Relaxed surfaces of Ni4B3Ta4 (P-6m2)

Miller indices refer to the conventional cell with roughly a = 6.4 Å, c = 3.5 Å. A slab's termination, or an adsorbate's site, needn't be the most stable one. Unless it was free, the lattice is the bulk crystal's, which may come from another functional.

A (20-21) slab (15 B, 20 Ni and 20 Ta atoms), relaxed in r2SCAN with the first 15 atoms held:
55
Lattice="6.3964 0 0 3.1982 9.2202 0 0 0 24.8353" pbc="T T F"
B 3.198 3.748 10.594
B 4.69 8.246 10.743
B 8.103 8.246 10.743
Ni 6.396 2.783 11.878
Ni 3.198 2.564 12.169
Ni 5.113 7.065 12.315
Ni 7.68 7.065 12.315
Ta 3.198 0.052 12.445
Ta 3.198 9.202 12.538
Ta 1.701 4.557 12.585
Ta 4.696 4.557 12.585
B 3.198 6.694 12.808
B 1.492 1.972 12.957
B 4.905 1.972 12.957
Ni 6.396 5.729 14.092
Ni 6.396 6.004 7.365
Ni 3.198 5.955 7.527
Ni 1.249 1.3 8.029
Ni 5.148 1.3 8.029
Ta 6.396 3.556 8.101
Ta 4.784 7.784 8.156
Ta 8.008 7.784 8.156
B 3.198 1.265 8.396
Ta 3.198 3.528 8.386
B 4.828 5.448 8.564
B 7.965 5.448 8.564
Ni 6.396 8.922 9.637
Ni 3.198 8.994 9.684
Ni 5.149 4.174 10.105
Ni 7.644 4.174 10.105
Ta 6.396 6.397 10.205
Ta 1.694 1.617 10.389
Ta 4.702 1.617 10.389
Ta 3.198 6.231 10.367
Ni 3.198 5.495 14.399
Ni 1.89 0.736 14.552
Ni 4.507 0.736 14.552
Ta 6.396 2.836 14.653
Ta 3.198 2.95 14.7
Ta 4.679 7.493 14.818
Ta 8.114 7.493 14.818
B 4.885 4.756 15.082
B 7.908 4.756 15.082
B 6.396 0.249 15.181
Ni 6.396 8.445 16.557
Ta 6.396 5.594 16.713
Ni 1.848 3.603 16.756
Ni 4.549 3.603 16.756
Ta 1.391 1.18 16.914
Ta 5.006 1.18 16.914
Ta 3.198 5.763 16.899
Ni 3.198 8.306 16.949
B 6.396 3.007 17.2
B 4.891 7.287 17.17
B 7.902 7.287 17.17

A (11-21) slab (15 B, 20 Ni and 20 Ta atoms), relaxed in r2SCAN with the first 22 atoms held:
55
Lattice="7.3821 0 0 -0.9313 7.3231 0 0 0 26.0846" pbc="T T F"
Ni 0.908 5.497 10.912
B 6.451 0.433 11.069
Ta -0.011 2.78 11.15
Ta 3.302 6.364 11.15
B 2.201 3.989 11.231
Ni 4.792 1.525 11.388
Ta 4.6 3.914 12.281
Ta 1.286 0.152 12.434
Ni 2.567 2.363 12.358
B -0.384 4.963 12.358
Ni 5.519 6.266 12.358
Ni 3.68 0.263 13.327
B 0.908 2.522 13.484
Ta 6.073 1.13 13.565
Ta 1.828 4.869 13.565
B 4.041 6.078 13.647
Ni 6.632 3.614 13.804
Ta 6.439 6.002 14.696
Ni 0.908 1.031 14.773
Ta 3.126 2.241 14.85
Ni 4.407 4.452 14.773
B 1.456 7.052 14.773
Ni 1.879 2.182 7.303
Ni 5.908 5.397 7.62
B 3.482 0.973 7.74
Ta 4.131 3.157 7.696
Ta 0.29 7.189 7.743
Ni 6.428 3.155 8.477
B 4.16 5.841 8.457
Ta 1.197 4.214 8.65
Ni 2.364 6.586 8.805
Ta 5.564 0.808 8.918
B 0.559 1.93 8.868
Ni 3.463 4.43 9.702
Ta 2.76 1.917 9.894
Ni 0.77 0.297 9.996
B 5.008 3.022 9.987
Ta 5.92 5.347 9.988
Ni 5.486 2.333 15.694
B 6.743 0.675 15.909
Ta 3.611 6.907 15.89
Ta 0.527 3.198 15.955
B 2.736 4.439 16.009
Ni 1.112 5.651 16.161
B 4.016 1.827 17.017
Ta 1.743 0.695 17.13
Ta 4.843 4.273 17.263
Ni 6.198 6.401 17.268
Ni 2.564 3.084 17.629
Ta 6.25 1.374 17.967
Ni -0.028 4.26 18.04
B 0.77 2.462 18.213
Ta 2.399 5.473 18.229
B 4.45 6.339 18.245
Ni 3.962 0.496 18.483
